Relaxed structures: P-3m1 TiSe2(0001) on Pm-3m YZn(110)

10 cells of TiSe2(0001) on 6 of YZn(110), with [1-100] along [1-11]; the film is strained by +0.2% and −1.8% in the plane and +1.2% along its normal. The learned potential PET-MAD placed the film on the substrate, for up to three pairs of terminations. DFT then relaxed up to 6 Å on each side of the interface, with the rest of the substrate held and the rest of the film rigid, and the same atoms of each slab alone.

The interface (40 Se, 20 Ti, 30 Y and 30 Zn atoms), relaxed in r2SCAN+rVV10:
120
Lattice="3.5529 5.0246 0 -14.2117 10.0492 0 0 0 34.56" pbc="T T F"
Zn -1.779 2.506 6.62
Y -3.556 5.019 6.566
Y -0.003 5.019 6.566
Y 3.55 5.019 6.566
Zn -8.884 7.53 6.62
Zn -5.332 7.53 6.62
Zn -1.779 7.53 6.62
Y -10.662 10.044 6.566
Y -7.109 10.044 6.566
Y -3.556 10.044 6.566
Zn -12.437 12.555 6.62
Zn -8.884 12.555 6.62
Zn -5.326 5.024 9.011
Zn -1.773 5.024 9.011
Zn 1.78 5.024 9.011
Zn -12.432 10.049 9.011
Zn -8.879 10.049 9.011
Zn -5.326 10.049 9.011
Y -3.549 2.509 9.061
Y 0.004 2.509 9.061
Y -10.655 7.534 9.061
Y -7.102 7.534 9.061
Y -3.549 7.534 9.061
Y -10.655 12.558 9.061
Y 0 0 11.552
Zn -1.776 2.512 11.552
Zn 1.776 2.512 11.552
Y -7.106 5.025 11.552
Y -3.553 5.025 11.552
Y 0 5.025 11.552
Zn -8.882 7.537 11.552
Zn -5.329 7.537 11.552
Zn -1.776 7.537 11.552
Y -10.659 10.049 11.552
Y -7.106 10.049 11.552
Zn -8.882 12.561 11.552
Y 0.007 2.322 13.894
Y -10.661 12.77 13.946
Y -3.533 2.677 14.018
Y -3.583 7.297 14.022
Y -7.162 7.67 14.038
Y -7.15 12.305 13.957
Zn 1.576 5.035 14.184
Zn -9.156 10 14.178
Zn -1.514 4.988 14.295
Zn -5.117 10.017 14.297
Zn -12.126 10.056 14.261
Zn -5.603 4.968 14.364
Zn -1.288 2.852 16.244
Zn 1.44 2.915 16.211
Zn -9.367 7.865 16.335
Zn -8.395 13.037 16.274
Zn -2.171 7.774 16.359
Zn -4.862 7.861 16.45
Y -14.026 10.113 16.659
Y -10.554 10.976 16.715
Y -3.501 4.795 16.764
Y 0.072 5.624 16.836
Y -7.187 9.861 16.774
Y -7.217 5.804 16.919
Se -12.512 11.82 18.65
Se -1.244 3.834 18.704
Se -9.229 13.274 18.667
Se 2.02 5.331 18.817
Se -0.887 7.467 18.815
Se -9.447 9.713 18.841
Se -6.658 7.847 18.949
Se -6.235 11.375 18.896
Se -4.083 5.943 19.137
Se -3.598 9.278 19.179
Ti 0.81 3.632 20.339
Ti -13.669 10.095 20.327
Ti -10.432 11.63 20.317
Ti -2.336 2.215 20.404
Ti -1.941 5.669 20.468
Ti -10.756 8.129 20.46
Ti -7.504 9.723 20.52
Ti -7.912 6.206 20.637
Ti -5.131 4.149 20.68
Ti -4.786 7.71 20.787
Se -0.262 1.927 21.829
Se -11.67 10.036 21.832
Se -11.312 13.494 21.796
Se 0.132 5.479 21.875
Se -8.486 11.57 21.923
Se -3.023 3.979 22.031
Se -8.809 8.095 22.023
Se -2.694 7.461 22.145
Se -5.945 5.998 22.204
Se -5.609 9.613 22.164
Se -1.07 3.856 25.039
Se 2.128 5.364 25.039
Se -3.912 5.866 25.039
Se -0.714 7.374 25.039
Se -6.754 7.876 25.039
Se -3.557 9.383 25.039
Se -9.597 9.886 25.039
Se -6.399 11.393 25.039
Se -12.439 11.896 25.039
Se -9.241 13.403 25.039
Ti -2.254 2.176 26.57
Ti 0.944 3.683 26.57
Ti -5.096 4.186 26.57
Ti -1.898 5.693 26.57
Ti -7.938 6.196 26.57
Ti -4.741 7.703 26.57
Ti -10.781 8.206 26.57
Ti -7.583 9.713 26.57
Ti -13.623 10.215 26.57
Ti -10.425 11.723 26.57
Se -0.233 2.026 28.099
Se -3.075 4.036 28.099
Se 0.122 5.544 28.099
Se -5.918 6.046 28.099
Se -2.72 7.553 28.099
Se -8.76 8.056 28.099
Se -5.562 9.563 28.099
Se -11.602 10.066 28.099
Se -8.405 11.573 28.099
Se -11.247 13.583 28.099

The strained slab of P-3m1 TiSe2(0001) alone (40 Se and 20 Ti atoms), relaxed in r2SCAN+rVV10:
60
Lattice="3.5529 5.0246 0 -14.2117 10.0492 0 0 0 22.4" pbc="T T F"
Se -1.091 3.812 6.548
Se 2.113 5.316 6.549
Se -3.934 5.823 6.547
Se -0.729 7.325 6.548
Se -6.776 7.832 6.548
Se -3.572 9.335 6.549
Se -9.618 9.842 6.548
Se -6.414 11.345 6.549
Se -12.461 11.852 6.548
Se -9.256 13.355 6.549
Ti -2.274 2.15 8.084
Ti 0.94 3.646 8.084
Ti -5.116 4.16 8.084
Ti -1.903 5.656 8.084
Ti -7.958 6.17 8.084
Ti -4.745 7.666 8.084
Ti -10.801 8.18 8.085
Ti -7.587 9.676 8.085
Ti -13.643 10.19 8.084
Ti -10.43 11.686 8.085
Se -0.247 1.982 9.612
Se -3.089 3.992 9.612
Se 0.102 5.504 9.613
Se -5.931 6.002 9.612
Se -2.74 7.514 9.612
Se -8.773 8.012 9.612
Se -5.582 9.524 9.613
Se -11.616 10.022 9.613
Se -8.425 11.534 9.614
Se -11.267 13.544 9.613
Se -1.069 3.841 12.672
Se 2.128 5.348 12.672
Se -3.912 5.851 12.672
Se -0.714 7.358 12.672
Se -6.754 7.861 12.672
Se -3.556 9.368 12.672
Se -9.596 9.871 12.672
Se -6.399 11.378 12.672
Se -12.439 11.88 12.672
Se -9.241 13.388 12.672
Ti -2.253 2.161 14.204
Ti 0.945 3.668 14.204
Ti -5.095 4.171 14.204
Ti -1.898 5.678 14.204
Ti -7.938 6.181 14.204
Ti -4.74 7.688 14.204
Ti -10.78 8.19 14.204
Ti -7.582 9.698 14.204
Ti -13.622 10.2 14.204
Ti -10.425 11.707 14.204
Se -0.232 2.011 15.732
Se -3.075 4.021 15.732
Se 0.123 5.528 15.732
Se -5.917 6.031 15.732
Se -2.72 7.538 15.732
Se -8.759 8.041 15.732
Se -5.562 9.548 15.732
Se -11.602 10.05 15.732
Se -8.404 11.558 15.732
Se -11.247 13.568 15.732
